Relaxed structures from a DFT study of H2 adsorbed on Ni/Si-terminated NiSi(111) precovered with 10.4 Si per nm²

They can include metastable forms and reference structures, such as a clean host or a free molecule. Learned potentials proposed many of the starting structures, and made any amorphous part.

A slab (H2Ni42Si60), relaxed in rev-vdW-DF2 with the first 51 atoms held:
104
Lattice="12.2077 0 0 -3.6401 9.4845 0 0 0 25" pbc="T T F"
Si 10.925 0.632 6
Si 5.643 3.794 6
Si 0.36 6.955 6
Ni 10.224 2.833 6.214
Ni 4.942 5.995 6.214
Ni -0.341 9.156 6.214
Si 5.426 0.475 6.349
Si 0.144 3.637 6.349
Si 7.069 6.798 6.349
Si 1.746 1.488 6.425
Si 8.671 4.65 6.425
Si 3.389 7.811 6.425
Ni 3.874 2.291 6.56
Ni -1.409 5.453 6.56
Ni 5.516 8.614 6.56
Si 8.455 1.331 6.774
Si 3.172 4.492 6.774
Si -2.11 7.654 6.774
Ni 6.365 2.25 7.511
Ni 1.083 5.412 7.511
Ni 8.008 8.573 7.511
Ni -0.119 1.743 7.78
Ni 6.806 4.905 7.78
Ni 1.523 8.066 7.78
Si 9.998 2.662 8.517
Si 4.716 5.824 8.517
Si -0.567 8.985 8.517
Ni 2.372 1.702 8.731
Ni 9.297 4.863 8.731
Ni 4.015 8.025 8.731
Si 6.102 0.357 8.942
Si 4.499 2.505 8.866
Si 0.82 3.518 8.942
Si -0.783 5.667 8.866
Si 7.745 6.68 8.942
Si 6.142 8.828 8.866
Ni 8.229 1.16 9.077
Ni 2.947 4.321 9.077
Ni -2.336 7.483 9.077
Si 0.603 0.2 9.291
Si 7.528 3.361 9.291
Si 2.246 6.522 9.291
Ni 10.721 1.119 10.028
Ni 5.438 4.28 10.028
Ni 0.156 7.441 10.028
Ni 4.236 0.612 10.296
Ni -1.046 3.773 10.296
Ni 5.879 6.934 10.296
Si 2.147 1.531 11.033
Si 9.072 4.692 11.033
Si 3.789 7.854 11.033
Ni 8.356 6.903 11.234
Ni 6.685 0.567 11.272
Ni 1.43 3.737 11.269
Si 8.834 1.339 11.353
Si 3.583 4.505 11.434
Si -0.103 5.546 11.44
Si -1.708 7.682 11.386
Si 5.174 2.378 11.499
Si 6.846 8.706 11.499
Ni 0.393 0.019 11.605
Ni 7.306 3.185 11.623
Ni 2.019 6.309 11.588
Si -0.319 2.238 11.764
Si 6.589 5.404 11.828
Si 1.311 8.542 11.805
Ni 9.732 3.112 12.529
Ni 4.482 6.308 12.586
Ni -0.789 9.435 12.551
Ni -1.989 5.783 12.707
Ni 4.958 8.925 12.772
Ni 3.317 2.594 12.854
Si 6.58 0.191 13.645
Si 1.3 3.413 13.648
Si 8.197 6.666 13.563
Ni 0.374 5.659 13.78
Si 1.092 0.512 13.894
Si 9.433 1.212 13.909
Ni 5.758 2.473 13.855
Si 2.534 6.598 13.873
Ni 7.459 8.915 13.91
Ni -0.625 2.029 13.981
Si 7.86 3.425 14.001
Si 4.318 4.303 14.038
Si -1.132 7.475 14.036
Ni 6.393 5.256 14.096
Ni 1.008 8.28 14.052
Si -1.397 4.232 14.3
Si 5.517 7.451 14.44
Si 3.83 0.978 14.479
Si -3.052 8.068 15.487
Si 6.396 1.435 15.789
Si 1.025 4.674 15.777
Si 3.296 5.422 15.841
Si 0.591 2.334 15.933
Si 2.379 8.607 15.853
Si 10.921 0.69 15.951
Si 9.165 4.133 15.969
Si 7.708 6.026 15.951
Si 2.141 0.553 16.229
Si 8.738 1.823 16.165
Si 4.382 7.419 16.602
H -0.837 7.151 18.008
H -0.729 6.433 18.208

A slab (H2Ni42Si60), relaxed in rev-vdW-DF2 with the first 51 atoms held:
104
Lattice="12.2077 0 0 -3.6401 9.4845 0 0 0 25" pbc="T T F"
Si 10.925 0.632 6
Si 5.643 3.794 6
Si 0.36 6.955 6
Ni 10.224 2.833 6.214
Ni 4.942 5.995 6.214
Ni -0.341 9.156 6.214
Si 5.426 0.475 6.349
Si 0.144 3.637 6.349
Si 7.069 6.798 6.349
Si 1.746 1.488 6.425
Si 8.671 4.65 6.425
Si 3.389 7.811 6.425
Ni 3.874 2.291 6.56
Ni -1.409 5.453 6.56
Ni 5.516 8.614 6.56
Si 8.455 1.331 6.774
Si 3.172 4.492 6.774
Si -2.11 7.654 6.774
Ni 6.365 2.25 7.511
Ni 1.083 5.412 7.511
Ni 8.008 8.573 7.511
Ni -0.119 1.743 7.78
Ni 6.806 4.905 7.78
Ni 1.523 8.066 7.78
Si 9.998 2.662 8.517
Si 4.716 5.824 8.517
Si -0.567 8.985 8.517
Ni 2.372 1.702 8.731
Ni 9.297 4.863 8.731
Ni 4.015 8.025 8.731
Si 6.102 0.357 8.942
Si 4.499 2.505 8.866
Si 0.82 3.518 8.942
Si -0.783 5.667 8.866
Si 7.745 6.68 8.942
Si 6.142 8.828 8.866
Ni 8.229 1.16 9.077
Ni 2.947 4.321 9.077
Ni -2.336 7.483 9.077
Si 0.603 0.2 9.291
Si 7.528 3.361 9.291
Si 2.246 6.522 9.291
Ni 10.721 1.119 10.028
Ni 5.438 4.28 10.028
Ni 0.156 7.441 10.028
Ni 4.236 0.612 10.296
Ni -1.046 3.773 10.296
Ni 5.879 6.934 10.296
Si 2.147 1.531 11.033
Si 9.072 4.692 11.033
Si 3.789 7.854 11.033
Ni 8.356 6.902 11.234
Ni 6.685 0.567 11.27
Ni 1.43 3.738 11.27
Si 8.834 1.339 11.353
Si 3.583 4.505 11.435
Si -0.103 5.546 11.44
Si -1.708 7.683 11.386
Si 5.173 2.378 11.5
Si 6.847 8.706 11.499
Ni 0.394 0.019 11.605
Ni 7.305 3.185 11.623
Ni 2.019 6.309 11.587
Si -0.319 2.239 11.764
Si 6.589 5.403 11.829
Si 1.31 8.541 11.804
Ni 9.732 3.111 12.528
Ni 4.481 6.308 12.586
Ni -0.789 9.436 12.552
Ni -1.989 5.784 12.707
Ni 4.959 8.924 12.77
Ni 3.315 2.595 12.855
Si 6.579 0.188 13.64
Si 8.196 6.665 13.563
Si 1.299 3.418 13.651
Ni 0.374 5.658 13.78
Si 1.093 0.511 13.896
Si 9.433 1.212 13.91
Ni 5.757 2.473 13.856
Si 2.533 6.599 13.87
Ni 7.459 8.915 13.911
Ni -0.624 2.029 13.981
Si 7.86 3.425 14.001
Si 4.317 4.303 14.041
Si -1.131 7.475 14.035
Ni 6.392 5.256 14.097
Ni 1.008 8.28 14.051
Si -1.398 4.231 14.297
Si 5.515 7.452 14.441
Si 3.83 0.979 14.48
Si -3.049 8.067 15.489
Si 6.406 1.428 15.779
Si 1.015 4.679 15.788
Si 3.289 5.424 15.838
Si 0.594 2.335 15.932
Si 7.708 6.025 15.95
Si 2.377 8.605 15.853
Si 10.924 0.69 15.951
Si 9.166 4.132 15.969
Si 2.142 0.551 16.231
Si 8.743 1.823 16.168
Si 4.379 7.418 16.602
H 5.369 3.503 18.106
H 5.506 4.241 18.18

A slab (H2Ni42Si60), relaxed in rev-vdW-DF2 with the first 51 atoms held:
104
Lattice="12.2077 0 0 -3.6401 9.4845 0 0 0 25" pbc="T T F"
Si 10.925 0.632 6
Si 5.643 3.794 6
Si 0.36 6.955 6
Ni 10.224 2.833 6.214
Ni 4.942 5.995 6.214
Ni -0.341 9.156 6.214
Si 5.426 0.475 6.349
Si 0.144 3.637 6.349
Si 7.069 6.798 6.349
Si 1.746 1.488 6.425
Si 8.671 4.65 6.425
Si 3.389 7.811 6.425
Ni 3.874 2.291 6.56
Ni -1.409 5.453 6.56
Ni 5.516 8.614 6.56
Si 8.455 1.331 6.774
Si 3.172 4.492 6.774
Si -2.11 7.654 6.774
Ni 6.365 2.25 7.511
Ni 1.083 5.412 7.511
Ni 8.008 8.573 7.511
Ni -0.119 1.743 7.78
Ni 6.806 4.905 7.78
Ni 1.523 8.066 7.78
Si 9.998 2.662 8.517
Si 4.716 5.824 8.517
Si -0.567 8.985 8.517
Ni 2.372 1.702 8.731
Ni 9.297 4.863 8.731
Ni 4.015 8.025 8.731
Si 6.102 0.357 8.942
Si 4.499 2.505 8.866
Si 0.82 3.518 8.942
Si -0.783 5.667 8.866
Si 7.745 6.68 8.942
Si 6.142 8.828 8.866
Ni 8.229 1.16 9.077
Ni 2.947 4.321 9.077
Ni -2.336 7.483 9.077
Si 0.603 0.2 9.291
Si 7.528 3.361 9.291
Si 2.246 6.522 9.291
Ni 10.721 1.119 10.028
Ni 5.438 4.28 10.028
Ni 0.156 7.441 10.028
Ni 4.236 0.612 10.296
Ni -1.046 3.773 10.296
Ni 5.879 6.934 10.296
Si 2.147 1.531 11.033
Si 9.072 4.692 11.033
Si 3.789 7.854 11.033
Ni 8.356 6.903 11.234
Ni 6.685 0.567 11.271
Ni 1.431 3.737 11.269
Si 8.834 1.339 11.353
Si 3.583 4.505 11.434
Si -0.103 5.546 11.44
Si -1.708 7.683 11.386
Si 5.174 2.378 11.499
Si 6.846 8.705 11.5
Ni 0.393 0.019 11.605
Ni 7.306 3.185 11.623
Ni 2.019 6.309 11.588
Si -0.32 2.238 11.764
Si 6.589 5.404 11.829
Si 1.311 8.542 11.805
Ni 9.732 3.111 12.529
Ni 4.482 6.309 12.586
Ni -0.789 9.435 12.551
Ni -1.989 5.783 12.707
Ni 4.959 8.925 12.772
Ni 3.317 2.593 12.854
Si 6.58 0.191 13.645
Si 1.299 3.413 13.647
Si 8.198 6.666 13.563
Ni 0.374 5.659 13.78
Si 1.092 0.514 13.894
Si 9.433 1.212 13.909
Ni 5.757 2.472 13.854
Si 2.534 6.598 13.873
Ni 7.459 8.916 13.911
Ni -0.625 2.03 13.981
Si 7.86 3.424 13.999
Si 4.319 4.303 14.037
Si -1.131 7.475 14.036
Ni 6.394 5.257 14.097
Ni 1.008 8.279 14.052
Si -1.397 4.232 14.299
Si 5.518 7.451 14.441
Si 3.829 0.976 14.48
Si -3.05 8.069 15.487
Si 6.396 1.435 15.789
Si 1.027 4.673 15.777
Si 3.298 5.421 15.841
Si 0.59 2.334 15.933
Si 2.378 8.607 15.854
Si 10.919 0.691 15.951
Si 9.162 4.134 15.967
Si 7.708 6.03 15.952
Si 2.139 0.552 16.229
Si 8.737 1.825 16.165
Si 4.382 7.419 16.602
H -0.712 6.341 17.906
H -0.967 6.991 18.188

A slab (H2Ni42Si60), relaxed in rev-vdW-DF2 with the first 51 atoms held:
104
Lattice="12.2077 0 0 -3.6401 9.4845 0 0 0 25" pbc="T T F"
Si 10.925 0.632 6
Si 5.643 3.794 6
Si 0.36 6.955 6
Ni 10.224 2.833 6.214
Ni 4.942 5.995 6.214
Ni -0.341 9.156 6.214
Si 5.426 0.475 6.349
Si 0.144 3.637 6.349
Si 7.069 6.798 6.349
Si 1.746 1.488 6.425
Si 8.671 4.65 6.425
Si 3.389 7.811 6.425
Ni 3.874 2.291 6.56
Ni -1.409 5.453 6.56
Ni 5.516 8.614 6.56
Si 8.455 1.331 6.774
Si 3.172 4.492 6.774
Si -2.11 7.654 6.774
Ni 6.365 2.25 7.511
Ni 1.083 5.412 7.511
Ni 8.008 8.573 7.511
Ni -0.119 1.743 7.78
Ni 6.806 4.905 7.78
Ni 1.523 8.066 7.78
Si 9.998 2.662 8.517
Si 4.716 5.824 8.517
Si -0.567 8.985 8.517
Ni 2.372 1.702 8.731
Ni 9.297 4.863 8.731
Ni 4.015 8.025 8.731
Si 6.102 0.357 8.942
Si 4.499 2.505 8.866
Si 0.82 3.518 8.942
Si -0.783 5.667 8.866
Si 7.745 6.68 8.942
Si 6.142 8.828 8.866
Ni 8.229 1.16 9.077
Ni 2.947 4.321 9.077
Ni -2.336 7.483 9.077
Si 0.603 0.2 9.291
Si 7.528 3.361 9.291
Si 2.246 6.522 9.291
Ni 10.721 1.119 10.028
Ni 5.438 4.28 10.028
Ni 0.156 7.441 10.028
Ni 4.236 0.612 10.296
Ni -1.046 3.773 10.296
Ni 5.879 6.934 10.296
Si 2.147 1.531 11.033
Si 9.072 4.692 11.033
Si 3.789 7.854 11.033
Ni 8.356 6.902 11.234
Ni 6.685 0.567 11.27
Ni 1.43 3.738 11.27
Si 8.834 1.339 11.353
Si 3.583 4.505 11.435
Si -0.104 5.546 11.439
Si -1.708 7.684 11.386
Si 5.173 2.378 11.5
Si 6.847 8.706 11.5
Ni 0.393 0.019 11.605
Ni 7.305 3.185 11.623
Ni 2.019 6.309 11.587
Si -0.319 2.239 11.764
Si 6.588 5.404 11.829
Si 1.31 8.542 11.804
Ni 9.731 3.111 12.528
Ni 4.482 6.309 12.587
Ni -0.789 9.437 12.552
Ni -1.989 5.785 12.707
Ni 4.959 8.925 12.771
Ni 3.315 2.596 12.856
Si 6.578 0.188 13.64
Si 8.197 6.667 13.562
Si 1.298 3.418 13.651
Ni 0.374 5.659 13.778
Si 1.093 0.514 13.895
Si 9.433 1.213 13.911
Ni 5.756 2.473 13.856
Si 2.533 6.599 13.87
Ni 7.459 8.916 13.911
Ni -0.625 2.031 13.981
Si 7.859 3.426 14.001
Si 4.317 4.304 14.041
Si -1.132 7.476 14.035
Ni 6.393 5.258 14.099
Ni 1.007 8.28 14.05
Si -1.399 4.232 14.298
Si 5.517 7.454 14.441
Si 3.83 0.979 14.48
Si -3.048 8.068 15.489
Si 6.407 1.429 15.779
Si 1.012 4.68 15.787
Si 3.287 5.422 15.839
Si 0.593 2.335 15.932
Si 2.378 8.604 15.851
Si 10.924 0.69 15.951
Si 9.164 4.133 15.969
Si 7.71 6.029 15.95
Si 2.141 0.552 16.231
Si 8.743 1.823 16.169
Si 4.379 7.416 16.6
H 5.351 3.531 18.098
H 5.54 4.259 18.153

A slab (H2Ni42Si60), relaxed in rev-vdW-DF2 with the first 51 atoms held:
104
Lattice="12.2077 0 0 -3.6401 9.4845 0 0 0 25" pbc="T T F"
Si 10.925 0.632 6
Si 5.643 3.794 6
Si 0.36 6.955 6
Ni 10.224 2.833 6.214
Ni 4.942 5.995 6.214
Ni -0.341 9.156 6.214
Si 5.426 0.475 6.349
Si 0.144 3.637 6.349
Si 7.069 6.798 6.349
Si 1.746 1.488 6.425
Si 8.671 4.65 6.425
Si 3.389 7.811 6.425
Ni 3.874 2.291 6.56
Ni -1.409 5.453 6.56
Ni 5.516 8.614 6.56
Si 8.455 1.331 6.774
Si 3.172 4.492 6.774
Si -2.11 7.654 6.774
Ni 6.365 2.25 7.511
Ni 1.083 5.412 7.511
Ni 8.008 8.573 7.511
Ni -0.119 1.743 7.78
Ni 6.806 4.905 7.78
Ni 1.523 8.066 7.78
Si 9.998 2.662 8.517
Si 4.716 5.824 8.517
Si -0.567 8.985 8.517
Ni 2.372 1.702 8.731
Ni 9.297 4.863 8.731
Ni 4.015 8.025 8.731
Si 6.102 0.357 8.942
Si 4.499 2.505 8.866
Si 0.82 3.518 8.942
Si -0.783 5.667 8.866
Si 7.745 6.68 8.942
Si 6.142 8.828 8.866
Ni 8.229 1.16 9.077
Ni 2.947 4.321 9.077
Ni -2.336 7.483 9.077
Si 0.603 0.2 9.291
Si 7.528 3.361 9.291
Si 2.246 6.522 9.291
Ni 10.721 1.119 10.028
Ni 5.438 4.28 10.028
Ni 0.156 7.441 10.028
Ni 4.236 0.612 10.296
Ni -1.046 3.773 10.296
Ni 5.879 6.934 10.296
Si 2.147 1.531 11.033
Si 9.072 4.692 11.033
Si 3.789 7.854 11.033
Ni 8.356 6.903 11.234
Ni 6.685 0.567 11.272
Ni 1.43 3.737 11.269
Si 8.834 1.339 11.353
Si 3.583 4.505 11.434
Si -0.103 5.546 11.44
Si -1.708 7.682 11.386
Si 5.174 2.378 11.499
Si 6.846 8.705 11.499
Ni 0.393 0.019 11.605
Ni 7.306 3.185 11.623
Ni 2.019 6.309 11.588
Si -0.319 2.238 11.764
Si 6.589 5.404 11.828
Si 1.311 8.542 11.805
Ni 9.732 3.112 12.529
Ni 4.482 6.308 12.586
Ni -0.789 9.435 12.551
Ni -1.989 5.784 12.707
Ni 4.958 8.925 12.772
Ni 3.317 2.594 12.854
Si 6.58 0.192 13.645
Si 1.299 3.413 13.647
Si 8.197 6.666 13.563
Ni 0.374 5.659 13.78
Si 1.092 0.512 13.894
Si 9.433 1.212 13.909
Ni 5.758 2.473 13.854
Si 2.534 6.598 13.873
Ni 7.459 8.915 13.91
Ni -0.625 2.03 13.981
Si 7.861 3.425 14.001
Si 4.318 4.303 14.038
Si -1.132 7.475 14.037
Ni 6.393 5.256 14.096
Ni 1.008 8.28 14.052
Si -1.397 4.232 14.3
Si 5.517 7.451 14.44
Si 3.829 0.978 14.479
Si -3.052 8.068 15.487
Si 6.396 1.435 15.789
Si 1.026 4.673 15.776
Si 3.297 5.422 15.841
Si 0.59 2.334 15.933
Si 2.378 8.607 15.853
Si 10.92 0.69 15.951
Si 9.165 4.133 15.97
Si 7.708 6.026 15.951
Si 2.14 0.553 16.228
Si 8.737 1.824 16.164
Si 4.382 7.419 16.602
H -0.727 7.226 17.959
H -0.612 6.505 18.145
